Relaxed surfaces of Sb3Ge28 (R3m)

Miller indices refer to the conventional cell with roughly a = 16.1 Å, c = 9.9 Å. A slab's termination, or an adsorbate's site, needn't be the most stable one. Unless it was free, the lattice is the bulk crystal's, which may come from another functional.

A (10-11) slab (56 Ge and 6 Sb atoms), relaxed in r2SCAN+rVV10 with the first 23 atoms held:
62
Lattice="9.836 0 0 -3.2869 9.2706 0 0 0 28.6454" pbc="T T F"
Ge 6.592 5.83 11.419
Ge 3.292 8.161 11.419
Ge 5.722 1.179 11.46
Ge 3.267 1.269 11.48
Ge 0.104 3.503 11.48
Ge -0.801 5.787 11.46
Ge 5.747 8.135 11.467
Ge 2.576 3.647 11.729
Ge 2.473 0.027 13.445
Ge -0.801 2.34 13.445
Sb 5.376 4.635 13.446
Sb 2.572 6.616 13.446
Ge 0.013 0.018 13.487
Ge 6.592 2.283 13.462
Ge -0.051 6.976 13.462
Sb 2.572 3.641 15.158
Ge 3.292 1.113 15.478
Ge 5.747 1.167 15.48
Ge -0.051 3.475 15.478
Ge -0.82 5.807 15.48
Ge 6.567 5.826 15.512
Ge 3.296 8.136 15.512
Ge 5.747 8.135 15.51
Ge 6.454 5.668 7.114
Ge 3.186 7.977 7.114
Sb 5.871 8.31 7.17
Ge 3.203 1.089 7.281
Ge -0.044 3.383 7.281
Ge 5.557 0.806 7.959
Ge -1.097 5.508 7.959
Ge 2.257 3.195 8.105
Ge 2.476 0.085 9.446
Ge -0.747 2.362 9.446
Ge 5.821 4.729 9.362
Ge 2.512 7.066 9.362
Ge 0.015 0.021 9.486
Ge 6.604 2.396 9.49
Ge 0.051 7.025 9.49
Ge 3.356 4.751 9.615
Ge 8.997 2.288 17.45
Ge -0.85 9.245 17.45
Ge 6.529 2.345 17.519
Ge 3.307 4.681 17.515
Ge 0.028 6.937 17.519
Ge 6.548 9.269 17.52
Ge 5.765 4.715 17.565
Ge 2.518 7.01 17.565
Ge 3.185 1.123 19.459
Ge 5.629 1.066 19.483
Ge -0.006 3.378 19.459
Ge 2.449 3.467 19.495
Ge -0.876 5.662 19.483
Ge 6.499 5.902 19.639
Ge 3.391 8.098 19.639
Ge 6.009 8.506 19.813
Ge 6.576 2.709 20.959
Ge 0.356 7.103 20.959
Ge 3.513 4.973 21.078
Sb 8.954 1.742 21.359
Sb -1.35 9.021 21.359
Ge 5.853 4.861 21.871
Ge 2.626 7.141 21.871

A (10-11) slab (56 Ge and 6 Sb atoms), relaxed in r2SCAN+rVV10 with the first 31 atoms held:
62
Lattice="9.836 0 0 -3.2869 9.2706 0 0 0 28.6003" pbc="T T F"
Ge 2.435 0 11.173
Ge -0.814 2.295 11.173
Ge 6.562 2.335 11.186
Ge 3.296 4.666 11.205
Ge 5.747 4.664 11.203
Ge 0.008 6.965 11.186
Ge 2.476 6.975 11.203
Ge 6.529 9.242 11.26
Ge 3.305 1.177 13.132
Ge 0.005 3.508 13.132
Ge 5.748 1.134 13.173
Ge 2.46 3.483 13.18
Ge -0.852 5.797 13.173
Ge 6.529 5.886 13.193
Ge 3.366 8.121 13.193
Ge 5.838 8.264 13.442
Sb 9.122 1.963 15.159
Ge 6.498 2.323 15.175
Ge 3.275 4.636 15.2
Ge 5.735 4.645 15.158
Ge 0.018 6.901 15.175
Ge 2.462 6.958 15.158
Sb -1.198 9.253 15.159
Sb 5.835 8.259 16.871
Ge 3.28 1.173 17.225
Ge 5.729 1.154 17.193
Ge 0.009 3.483 17.225
Ge 2.46 3.482 17.223
Ge 6.554 5.731 17.191
Ge -0.826 5.785 17.193
Ge 3.211 8.093 17.191
Ge 2.568 0.222 6.747
Ge -0.649 2.495 6.747
Sb 5.356 4.47 7.227
Sb 2.423 6.542 7.227
Ge 0.249 0.353 7.59
Ge 6.942 2.466 7.684
Ge 0.005 7.367 7.684
Sb 2.718 3.848 8.732
Ge 3.24 1.053 9.057
Ge -0.09 3.406 9.057
Ge 5.706 1.068 9.212
Ge -0.9 5.735 9.212
Ge 6.497 5.811 9.198
Ge 3.306 8.065 9.198
Ge 5.75 8.14 9.185
Ge 2.418 0.009 19.224
Ge -0.8 2.282 19.224
Ge 6.59 2.359 19.186
Ge 0.021 6.999 19.186
Ge 3.242 4.589 19.275
Ge 5.758 4.679 19.274
Ge 2.486 6.99 19.274
Ge 6.532 9.246 19.271
Ge 5.68 0.826 20.824
Ge 3.415 1.555 20.81
Ge 0.325 3.738 20.81
Ge -1.119 5.629 20.824
Ge 5.431 7.688 20.756
Ge 2.666 3.774 21.62
Ge 6.357 5.555 21.569
Ge 3.111 7.848 21.569

A (02-21) slab (56 Ge and 6 Sb atoms), relaxed in r2SCAN+rVV10 with the first 31 atoms held:
62
Lattice="11.3506 0 0 0.0213 11.3505 0 0 0 24.4416" pbc="T T F"
Ge 8.484 0.013 10.048
Ge 5.668 2.796 9.978
Ge 11.343 2.867 10.048
Ge 8.565 5.688 9.978
Ge 0.059 8.479 10.041
Ge 2.893 11.308 10.041
Ge 2.921 5.704 10.079
Ge 5.662 8.44 10.079
Ge 4.269 1.403 11.438
Ge 9.945 1.408 11.444
Ge 1.449 4.268 11.423
Ge 9.961 7.084 11.438
Ge 7.101 9.909 11.423
Ge 1.471 9.898 11.454
Sb 6.888 4.471 11.626
Ge 4.465 6.899 11.624
Ge 2.809 2.802 12.832
Ge 2.921 8.445 12.815
Ge 8.565 8.547 12.832
Ge 8.547 2.809 12.887
Ge 0.023 5.657 12.868
Ge 0.04 11.332 12.861
Ge 5.715 11.339 12.868
Sb 4.458 4.476 14.051
Sb 6.888 6.901 14.051
Ge 1.405 1.429 14.288
Ge 7.125 1.398 14.3
Ge 9.96 4.228 14.3
Ge 1.449 7.105 14.254
Ge 4.265 9.915 14.254
Ge 9.94 9.948 14.288
Ge 2.537 3.306 6.934
Ge 8.061 8.82 6.934
Ge 8.137 3.219 7.01
Ge 5.44 5.922 7.071
Ge 0.744 4.901 7.693
Ge 6.469 10.616 7.693
Ge 3.732 7.633 7.772
Sb 1.269 1.288 8.364
Sb 10.082 10.084 8.364
Ge 7.205 1.477 8.515
Ge 9.882 4.149 8.515
Ge 1.458 7.065 8.532
Ge 4.304 9.905 8.532
Ge 4.215 4.276 8.574
Ge 7.088 7.143 8.574
Ge 2.857 0.055 15.691
Ge 11.312 8.493 15.691
Ge 0.15 2.945 15.767
Ge 5.824 2.944 15.788
Ge 8.417 5.532 15.788
Ge 2.731 5.615 15.818
Ge 5.752 8.63 15.818
Ge 8.426 11.206 15.767
Ge 10.476 0.876 16.536
Ge 3.668 2.199 16.57
Ge 4.922 6.44 16.564
Ge 9.166 7.687 16.57
Sb 0.976 10.394 17.31
Ge 1.863 3.851 17.409
Ge 6.655 4.704 17.406
Ge 7.518 9.495 17.409

A (11-20) slab (56 Ge and 6 Sb atoms), relaxed in r2SCAN+rVV10 with the first 24 atoms held:
62
Lattice="9.8114 0 0 -3.2705 9.2764 0 0 0 28.631" pbc="T T F"
Ge 6.513 9.261 11.207
Ge 3.243 1.124 13.127
Ge 0.798 1.184 13.17
Ge 0.04 3.52 13.237
Ge 7.39 3.482 13.171
Ge 6.577 5.794 13.172
Ge 0.798 8.101 13.185
Ge 3.243 8.168 13.153
Sb 3.932 5.629 13.457
Ge 7.356 0.004 15.174
Ge 6.577 2.326 15.174
Sb 3.932 2.657 15.174
Ge 1.133 4.638 15.174
Ge 0.04 6.874 15.174
Ge -2.422 6.951 15.174
Ge -3.261 9.271 15.174
Sb 3.932 5.629 16.89
Ge 0.04 3.52 17.11
Ge 3.243 1.124 17.22
Ge 0.798 1.184 17.178
Ge 7.39 3.482 17.176
Ge 6.577 5.794 17.176
Ge 0.798 8.101 17.163
Ge 3.243 8.168 17.194
Ge 0.759 4.375 6.719
Ge 4.008 2.13 6.787
Ge 7.842 0.166 7.25
Sb -2.421 7.359 7.194
Ge 3.085 4.282 7.582
Ge 6.304 1.994 7.688
Ge 0 6.493 7.654
Sb 0.501 0.764 8.717
Ge 3.264 1.14 8.986
Ge 0.026 3.595 9.023
Ge 4.074 5.861 9.13
Ge 3.373 8.232 9.106
Ge 7.383 3.582 9.156
Ge 6.517 5.865 9.182
Ge 0.924 8.134 9.17
Ge 4.025 2.271 11.084
Ge 6.519 2.345 11.144
Ge 0.785 4.602 11.141
Ge 3.232 4.606 11.092
Ge 7.35 0.026 11.178
Ge 0.026 6.949 11.163
Ge -2.444 6.969 11.188
Ge 6.506 9.254 19.141
Ge 6.58 2.39 19.226
Ge 3.183 4.481 19.232
Ge 0.747 4.62 19.208
Ge -2.404 6.972 19.179
Ge 0.038 6.969 19.229
Ge 4.052 9.258 19.237
Ge 4.1 2.189 19.269
Ge 4.15 6.175 20.638
Ge -0.43 3.199 20.788
Ge 6.424 5.475 20.807
Ge 1.074 8.532 20.791
Sb 0.723 0.955 21.477
Ge 3.424 8.359 21.518
Ge 3.42 1.385 21.553
Ge 7.077 3.227 21.611

A (10-10) slab (84 Ge and 9 Sb atoms), relaxed in r2SCAN+rVV10 with the first 47 atoms held:
93
Lattice="9.8114 0 0 0 16.0672 0 0 0 29.8603" pbc="T T F"
Sb 7.202 0 11.778
Ge 0.036 0 12.108
Ge 0.01 4.012 12.113
Ge 7.356 4.021 12.118
Ge 7.39 8.034 12.122
Ge 7.356 12.047 12.118
Ge 0.01 12.055 12.113
Ge 0.04 8.034 12.199
Ge 4.068 2.004 13.25
Ge 6.513 2.046 13.311
Ge 6.577 6.032 13.279
Ge 6.577 10.036 13.279
Ge 6.513 14.021 13.311
Ge 4.068 14.063 13.25
Sb 3.932 6.317 13.444
Sb 3.932 9.75 13.444
Ge 0.816 0 14.43
Ge 3.28 0 14.44
Ge 0.798 4.041 14.443
Ge 3.243 3.967 14.45
Ge 1.133 8.034 14.435
Ge 0.798 12.027 14.443
Ge 3.243 12.1 14.45
Ge 9.784 2.02 15.544
Ge 9.784 14.047 15.544
Ge 7.339 1.989 15.611
Ge 7.39 6.031 15.591
Ge 0.04 6.097 15.553
Ge 0.04 9.97 15.553
Ge 7.39 10.036 15.591
Ge 7.339 14.078 15.611
Sb 3.932 8.034 16.416
Ge 6.577 8.034 16.747
Ge 4.119 0 16.761
Ge 6.581 0 16.837
Ge 4.086 4.013 16.756
Ge 6.551 4.021 16.751
Ge 6.551 12.046 16.751
Ge 4.086 12.054 16.756
Ge 3.307 2.002 17.917
Ge 0.798 6.03 17.888
Ge 3.243 5.987 17.949
Ge 0.798 10.038 17.888
Ge 3.243 10.08 17.949
Ge 3.307 14.065 17.917
Sb 0.661 1.716 18.082
Sb 0.661 14.351 18.082
Sb 1.828 8.034 7.63
Ge 7.265 6.204 8.161
Ge 7.265 9.863 8.161
Ge 9.622 6.747 8.898
Ge 9.622 9.32 8.898
Ge 3.821 8.034 9.594
Ge 6.605 4.447 9.809
Ge 6.393 8.034 9.752
Ge 6.605 11.62 9.809
Ge 4.712 0 9.892
Ge 4.299 3.999 10.351
Ge 4.299 12.068 10.351
Ge 0.674 2.014 10.693
Ge 0.674 14.053 10.693
Ge 3.237 1.83 10.936
Ge 3.148 6.064 10.89
Ge 3.148 10.003 10.89
Ge 3.237 14.238 10.936
Ge 0.727 6.035 11.018
Ge 0.727 10.032 11.018
Ge 7.357 8.034 19.036
Ge 7.705 0 19.11
Ge 7.33 4.014 19.114
Ge 0.021 8.034 19.071
Ge 7.33 12.053 19.114
Ge 9.809 4.074 19.166
Ge 9.809 11.993 19.166
Ge 6.265 1.907 19.736
Ge 6.265 14.16 19.736
Ge 6.469 6.055 20.166
Ge 6.469 10.012 20.166
Ge 4.028 6.152 20.295
Ge 4.028 9.915 20.295
Ge 3.917 1.935 20.368
Ge 3.917 14.132 20.368
Ge 2.318 0 20.722
Ge 2.916 4.093 20.948
Ge 2.916 11.975 20.948
Ge 1.12 8.034 21.359
Ge 0.578 3.684 21.63
Ge 0.578 12.383 21.63
Ge 3.531 8.034 21.844
Ge 9.709 6.039 21.906
Ge 9.709 10.028 21.906
Sb 7.271 6.583 22.671
Sb 7.271 9.484 22.671

A (21-31) slab (84 Ge and 9 Sb atoms), relaxed in r2SCAN+rVV10 with the first 31 atoms held:
93
Lattice="9.836 0 0 -0.0246 16.037 0 0 0 27.1079" pbc="T T F"
Ge 5.729 2.002 11.834
Ge 5.697 6 11.833
Ge 3.267 10.018 11.775
Ge 5.723 10.02 11.829
Ge 3.28 13.978 11.848
Ge 5.724 14.019 11.805
Ge 3.28 2.034 11.852
Ge 3.242 6.02 11.922
Sb 9.097 16.002 12.638
Ge 6.567 8 12.941
Ge 6.557 4.011 12.997
Ge 9.025 4.028 13.006
Ge 9.011 7.983 12.998
Ge 6.538 12.029 13.002
Ge 8.997 12.016 12.962
Ge 6.474 16.018 12.998
Ge 9.761 10.013 14.137
Ge 0.009 2.029 14.163
Ge 2.46 2.026 14.162
Ge 0.079 6.015 14.157
Ge -0.02 13.973 14.179
Ge 2.436 14.021 14.154
Ge 2.551 6.264 14.301
Sb 2.548 9.693 14.303
Ge 3.275 0.001 15.312
Ge 5.697 3.992 15.302
Ge 3.242 4.08 15.274
Sb 5.351 7.978 15.293
Ge 3.272 12.043 15.333
Ge 5.722 12.041 15.331
Ge 5.711 15.996 15.32
Ge 2.44 13.85 6.84
Ge 9.622 2.874 6.982
Ge 9.597 5.489 7.045
Ge 9.648 10.645 7.113
Ge 2.033 2.215 7.666
Ge 0.321 13.067 7.742
Ge 2.021 5.912 7.771
Ge 2.102 10.164 7.754
Ge 5.936 4.056 7.92
Ge 5.939 12.01 7.938
Sb 5.829 8.025 7.991
Ge 3.02 15.992 8.053
Ge 3.482 12.109 8.333
Ge 3.485 4.04 8.412
Ge 3.167 8.014 8.354
Ge 5.359 0.02 8.82
Sb 9.105 1.745 9.419
Ge 6.479 13.957 9.446
Ge 6.412 2.148 9.454
Ge 6.506 5.914 9.495
Ge 9.013 5.989 9.456
Ge 6.499 10.138 9.491
Ge 8.981 10.057 9.496
Ge 8.992 14.284 9.554
Ge 9.803 8.024 10.649
Ge 2.412 12.018 10.634
Sb 2.092 15.995 10.611
Ge 2.423 4.03 10.703
Ge 9.786 3.994 10.699
Ge 2.425 7.987 10.709
Ge 9.772 12.087 10.657
Ge 6.533 1.991 16.446
Ge 9.04 6.005 16.401
Ge 6.621 14.01 16.415
Ge 9.07 14.022 16.437
Ge 8.983 2.003 16.494
Ge 6.578 5.946 16.49
Ge 9.021 10.05 16.505
Ge 6.567 10.052 16.473
Sb 2.537 8.136 17.451
Ge 2.446 3.895 17.604
Ge 2.399 0.203 17.743
Ge 9.788 4.035 17.65
Ge 9.677 7.989 17.685
Ge 2.557 11.98 17.719
Ge 0.03 12.079 17.689
Ge 9.688 16.002 17.694
Ge 3.515 14.169 18.327
Ge 3.111 5.964 18.727
Ge 5.556 6.003 18.806
Ge 5.703 9.936 18.803
Ge 5.977 14.045 18.802
Sb 5.795 1.809 18.987
Ge 3.058 2.113 19.226
Ge 3.212 10.066 19.226
Ge 6.983 4.129 19.38
Ge 6.938 7.901 19.395
Ge 6.98 11.913 19.395
Sb 8.2 15.321 19.878
Ge 9.238 4.655 20.046
Ge 9.182 7.322 20.059
Ge 9.158 12.693 20.053

A (01-12) slab (84 Ge and 9 Sb atoms), relaxed in r2SCAN+rVV10 with the first 47 atoms held:
93
Lattice="9.836 0 0 0 16.0672 0 0 0 29.8169" pbc="T T F"
Sb 5.859 1.716 11.767
Sb 5.859 14.351 11.767
Ge 3.236 2.02 11.961
Ge 5.722 6.03 11.96
Ge 3.267 6.097 12.021
Ge 3.267 9.97 12.021
Ge 5.722 10.038 11.96
Ge 3.236 14.047 11.961
Ge 2.466 0 13.126
Ge 0.013 4.012 13.137
Ge 2.473 4.041 13.105
Ge 0.104 8.034 13.136
Ge 2.473 12.027 13.105
Ge 0.013 12.055 13.137
Ge 0.018 0 13.163
Ge 2.576 8.034 13.424
Ge 6.592 5.987 14.245
Ge 6.592 10.08 14.245
Ge 6.583 2.002 14.316
Ge 9.034 2.003 14.314
Ge 9.035 6.045 14.259
Ge 9.035 10.023 14.259
Ge 6.583 14.065 14.316
Ge 9.034 14.065 14.314
Ge 3.295 0 15.447
Ge 3.292 3.967 15.409
Ge 5.747 4.013 15.437
Sb 5.376 8.034 15.405
Ge 3.292 12.1 15.409
Ge 5.747 12.054 15.437
Ge 5.763 0 15.467
Sb 2.572 6.317 16.393
Sb 2.572 9.75 16.393
Ge 9.816 1.936 16.648
Ge 2.435 2.004 16.586
Ge 9.785 6.013 16.587
Ge 9.785 10.054 16.587
Ge 2.435 14.063 16.586
Ge 9.816 14.131 16.648
Ge 9.022 3.993 17.732
Ge 9.022 12.074 17.732
Ge 6.653 0 17.763
Ge 6.562 4.021 17.763
Ge 6.567 8.034 17.79
Ge 9.016 8.034 17.753
Ge 6.562 12.046 17.763
Ge 9.125 0 18.05
Sb 9.062 6.579 7.279
Sb 9.062 9.488 7.279
Ge 6.618 6.026 8.024
Ge 6.618 10.042 8.024
Ge 2.983 8.034 8.119
Ge 5.899 3.678 8.306
Ge 5.899 12.389 8.306
Ge 5.398 8.034 8.565
Ge 3.542 4.019 9.059
Ge 3.542 12.048 9.059
Ge 3.881 0 9.177
Ge 9.671 2.075 9.181
Ge 9.671 13.992 9.181
Ge 2.338 1.93 9.63
Ge 2.479 6.133 9.645
Ge 2.479 9.934 9.645
Ge 2.338 14.138 9.63
Ge 0.025 6.024 9.784
Ge 0.025 10.043 9.784
Sb 8.858 0 10.705
Ge 6.601 4.081 10.722
Ge 6.601 11.986 10.722
Ge 9.08 3.911 10.775
Ge 6.568 8.034 10.827
Ge 9.08 12.156 10.775
Ge 9.038 8.034 10.891
Ge 3.273 1.896 18.905
Ge 5.774 6 18.87
Ge 3.341 6.083 18.945
Ge 3.341 9.984 18.945
Ge 5.774 10.067 18.87
Ge 3.273 14.171 18.905
Ge 5.883 1.99 19.168
Ge 5.883 14.078 19.168
Ge 2.224 4.034 19.568
Ge 2.224 12.033 19.568
Sb 1.575 0 19.908
Ge 9.743 4.514 20.021
Ge 9.743 11.553 20.021
Ge 0.143 8.034 20.111
Ge 2.73 8.034 20.306
Ge 6.647 6.682 21.021
Ge 6.647 9.385 21.021
Ge 9.041 6.222 21.69
Ge 9.041 9.845 21.69
Ge 4.809 8.034 22.037

A (0001) slab (112 Ge and 12 Sb atoms), relaxed in r2SCAN+rVV10 with the first 62 atoms held:
124
Lattice="16.0672 0 0 8.0336 13.9146 0 0 0 25.252" pbc="T T F"
Ge 4.012 2.316 10.448
Ge 12.055 2.316 10.448
Ge 14.047 5.747 10.41
Ge 18.087 5.747 10.41
Ge 8.034 9.282 10.448
Ge 12.001 9.292 10.41
Ge 20.134 9.292 10.41
Ge 14.021 12.791 10.41
Ge 18.114 12.791 10.41
Ge 16.067 2.312 10.475
Ge 8.034 2.402 10.478
Ge 6.097 5.756 10.478
Ge 9.97 5.756 10.478
Ge 10.036 12.759 10.475
Ge 22.099 12.759 10.475
Sb 14.351 8.286 11.1
Sb 17.783 8.286 11.1
Sb 16.067 11.258 11.1
Ge 6.045 1.176 11.236
Ge 10.023 1.176 11.236
Ge 4.041 4.647 11.236
Ge 12.027 4.647 11.236
Ge 6.03 8.092 11.236
Ge 10.038 8.092 11.236
Ge 2.003 1.156 11.287
Ge 14.065 1.156 11.287
Ge 16.067 4.634 11.254
Ge 8.034 11.602 11.287
Ge 12.047 11.598 11.254
Ge 20.088 11.598 11.254
Ge 8.034 4.638 11.571
Ge 1.936 1.118 13.748
Ge 6.013 1.109 13.681
Ge 10.054 1.109 13.681
Ge 14.131 1.118 13.748
Ge 16.067 4.644 13.718
Ge 3.967 4.653 13.681
Ge 12.1 4.653 13.681
Ge 14.065 8.12 13.745
Ge 18.069 8.12 13.745
Ge 5.987 8.152 13.681
Ge 10.08 8.152 13.681
Ge 12.055 11.593 13.718
Ge 16.067 11.588 13.745
Ge 20.079 11.593 13.718
Ge 8.034 11.679 13.748
Sb 6.317 3.647 14.37
Sb 9.75 3.647 14.37
Sb 8.034 6.62 14.37
Ge 3.993 0.009 14.507
Ge 12.074 0.009 14.507
Ge 2.004 3.454 14.507
Ge 14.063 3.454 14.507
Ge 12.054 6.959 14.524
Ge 20.08 6.959 14.524
Ge 6.045 10.452 14.507
Ge 10.023 10.452 14.507
Ge 16.067 13.91 14.524
Ge 16.067 6.964 14.557
Ge 14.065 10.433 14.557
Ge 18.07 10.433 14.557
Ge 0 0 14.842
Ge 4.002 0.077 6.651
Ge 12.065 0.077 6.651
Ge 2.067 3.427 6.651
Ge 14 3.427 6.651
Ge 6.099 10.411 6.651
Ge 9.968 10.411 6.651
Ge 16.067 7.002 7.404
Ge 14.098 10.413 7.404
Ge 18.037 10.413 7.404
Ge 5.91 3.412 7.508
Ge 10.157 3.412 7.508
Ge 8.034 7.091 7.508
Ge 12.124 7 7.661
Ge 20.011 7 7.661
Ge 16.067 13.83 7.661
Sb 16.067 2.138 7.839
Sb 9.885 12.845 7.839
Sb 22.249 12.845 7.839
Ge 3.838 2.216 7.945
Ge 12.229 2.216 7.945
Ge 14.124 5.598 7.913
Ge 18.011 5.598 7.913
Ge 11.91 9.433 7.913
Ge 20.225 9.433 7.913
Ge 8.034 9.483 7.945
Ge 13.853 12.799 7.913
Ge 18.281 12.799 7.913
Ge 8.034 2.323 7.962
Ge 6.029 5.796 7.962
Ge 10.039 5.796 7.962
Ge 16.067 9.276 8.26
Ge 14.107 3.663 16.977
Ge 18.028 3.663 16.977
Ge 12.244 7.069 16.997
Ge 19.89 7.069 16.997
Ge 10.226 10.385 16.977
Ge 21.909 10.385 16.977
Ge 16.067 13.691 16.997
Ge 12.186 13.781 16.977
Ge 19.948 13.781 16.977
Ge 6.054 3.496 17.093
Ge 10.013 3.496 17.093
Ge 16.067 6.83 17.055
Ge 8.034 6.924 17.093
Ge 13.948 10.5 17.055
Ge 18.186 10.5 17.055
Ge 3.963 2.288 17.226
Ge 12.104 2.288 17.226
Ge 8.034 9.338 17.226
Ge 16.067 9.276 17.244
Sb 16.067 1.942 17.47
Sb 9.716 12.944 17.47
Sb 22.419 12.944 17.47
Ge 8.034 2.159 17.579
Ge 5.887 5.878 17.579
Ge 10.181 5.878 17.579
Ge 14.065 5.856 18.214
Ge 18.069 5.856 18.214
Ge 12.104 9.253 18.214
Ge 20.03 9.253 18.214
Ge 14.106 12.72 18.214
Ge 18.028 12.72 18.214

A (40-41) slab (112 Ge and 12 Sb atoms), relaxed in r2SCAN+rVV10 with the first 62 atoms held:
124
Lattice="16.037 0 0 7.9883 13.9059 0 0 0 25.3976" pbc="T T F"
Sb 16.003 9.263 10.419
Ge 4.044 2.341 10.806
Ge 7.999 2.332 10.798
Ge 12.032 2.296 10.791
Ge 6.007 5.775 10.798
Ge 10.026 5.803 10.784
Ge 14.025 5.802 10.759
Ge 18.045 5.799 10.79
Ge 7.984 9.29 10.791
Ge 12.017 9.271 10.759
Ge 20.066 9.3 10.796
Ge 14.017 12.758 10.79
Ge 18.06 12.767 10.796
Sb 16.019 1.972 10.896
Sb 9.689 12.907 10.896
Ge 22.297 12.905 10.894
Ge 4.05 0.031 11.624
Ge 8.045 0.01 11.609
Ge 2.044 3.496 11.624
Ge 10.028 3.47 11.551
Ge 13.988 3.513 11.614
Ge 16.023 6.91 11.633
Ge 4.016 6.971 11.609
Ge 8.005 6.967 11.551
Ge 12.034 6.965 11.617
Ge 10.013 10.379 11.614
Ge 13.973 10.452 11.633
Ge 18.066 10.457 11.614
Ge 22.052 10.526 11.583
Ge 20.112 13.878 11.583
Ge 6.03 3.49 11.7
Sb 24.007 13.895 13.697
Ge 22.029 10.435 14.038
Ge 20.021 13.904 14.038
Ge 4.044 0.027 14.075
Ge 7.999 0.016 14.069
Ge 2.038 3.493 14.075
Ge 14.032 3.485 14.069
Ge 3.999 6.928 14.069
Ge 12.047 6.973 14.084
Ge 16.003 6.964 14.076
Ge 10.011 10.431 14.069
Ge 14.01 10.407 14.076
Ge 18.03 10.436 14.063
Ge 6.275 3.632 14.173
Sb 9.704 3.634 14.174
Sb 7.985 6.605 14.174
Ge 18.032 8.103 14.83
Ge 16.008 11.6 14.83
Ge 10.028 1.106 14.892
Ge 2.044 1.183 14.893
Ge 13.988 1.178 14.911
Ge 6.03 1.253 14.861
Ge 4.09 4.604 14.861
Ge 16.048 4.642 14.888
Ge 12.053 4.663 14.903
Ge 5.954 8.145 14.892
Ge 10.047 8.129 14.903
Ge 7.989 11.542 14.911
Ge 12.019 11.603 14.888
Ge 20.038 11.598 14.895
Ge 14.033 8.122 14.979
Ge 2.045 1.184 6.935
Ge 10.046 1.154 7.098
Sb 8.075 4.674 7.132
Ge 6.005 8.137 7.098
Sb 17.906 8.128 7.111
Sb 15.967 11.477 7.111
Ge 12.045 4.72 7.161
Ge 10.093 8.094 7.161
Ge 6.045 1.232 7.914
Ge 13.929 1.244 7.919
Ge 4.079 4.628 7.914
Ge 15.246 8.825 7.907
Ge 8.017 11.458 7.919
Ge 19.976 11.562 8.025
Ge 15.903 4.613 8.143
Ge 11.922 11.492 8.143
Ge 16.153 2.2 8.168
Ge 9.953 12.91 8.168
Ge 3.875 2.243 8.296
Ge 8.192 2.3 8.308
Ge 11.861 2.481 8.291
Ge 18.023 5.789 8.311
Ge 10.16 5.881 8.293
Ge 6.075 5.958 8.308
Ge 13.953 6.034 8.268
Ge 8.06 9.049 8.291
Ge 12.183 9.093 8.268
Ge 20.09 9.157 8.322
Ge 13.997 12.745 8.311
Ge 22.038 12.756 8.343
Ge 17.947 12.859 8.322
Sb 8.056 4.663 17.019
Ge 9.898 1.032 17.367
Ge 1.84 1.065 17.375
Ge 14.164 1.219 17.412
Ge 6.14 1.297 17.379
Ge 15.991 4.445 17.37
Ge 4.183 4.678 17.379
Ge 11.93 4.716 17.406
Ge 10.032 7.996 17.406
Ge 5.825 8.069 17.367
Ge 19.851 11.49 17.395
Ge 8.112 11.675 17.412
Ge 11.819 11.652 17.37
Sb 17.86 8.29 17.501
Ge 14.463 8.371 17.473
Sb 16.085 11.357 17.501
Ge 3.932 2.276 17.647
Ge 11.986 2.278 17.634
Ge 18.051 5.716 17.579
Ge 14.057 5.915 17.579
Ge 12.131 9.243 17.579
Ge 7.946 9.258 17.634
Ge 21.942 12.7 17.597
Ge 13.948 12.805 17.579
Ge 8.107 2.396 18.458
Ge 6.116 5.836 18.458
Ge 16.078 2.284 18.626
Ge 9.982 5.777 18.551
Ge 20.117 9.325 18.625
Ge 9.989 12.803 18.626
Ge 18.106 12.799 18.625
